Relaxed crystal structures

Lu3YB4 (P-6m2), relaxed in r2SCAN:
{"group": "P-6m2", "cell": {"a": 3.283, "c": 13.408}, "sites": [["Y", "1d", "1/3", "2/3", 0.5], ["Lu", "1a", 0, 0, 0], ["Lu", "2g", 0, 0, 0.2723], ["B", "2h", "1/3", "2/3", 0.1384], ["B", "2i", "2/3", "1/3", 0.1372]]}

Lu3YB4 (R-3m), relaxed in r2SCAN:
{"group": "R-3m", "cell": {"a": 3.274, "c": 40.351}, "sites": [["Y", "3b", 0, 0, 0.5], ["Lu", "3a", 0, 0, 0], ["Lu", "6c", 0, 0, 0.0906], ["B", "6c", 0, 0, 0.3793], ["B", "6c", 0, 0, 0.2877]]}

Lu4YB2N2 (P-3m1), relaxed in r2SCAN:
{"group": "P-3m1", "cell": {"a": 3.333, "c": 15.281}, "sites": [["Y", "1b", 0, 0, 0.5], ["Lu", "2c", 0, 0, 0.1189], ["Lu", "2d", "2/3", "1/3", 0.2938], ["N", "2d", "1/3", "2/3", 0.2141], ["B", "2d", "1/3", "2/3", -0.0027]]}

Lu2B2N (R-3m), no spin, relaxed in r2SCAN:
{"group": "R-3m", "cell": {"a": 3.266, "c": 19.416}, "sites": [["Lu", "6c", 0, 0, 0.0967], ["N", "3b", 0, 0, 0.5], ["B", "6c", 0, 0, 0.332]]}

Lu3YMg2B4 (P-3m1), relaxed in r2SCAN:
{"group": "P-3m1", "cell": {"a": 3.262, "c": 18.767}, "sites": [["Y", "1b", 0, 0, 0.5], ["Lu", "1a", 0, 0, 0], ["Lu", "2c", 0, 0, 0.1941], ["Mg", "2d", "1/3", "2/3", 0.3466], ["B", "2d", "1/3", "2/3", 0.099], ["B", "2d", "2/3", "1/3", 0.0988]]}
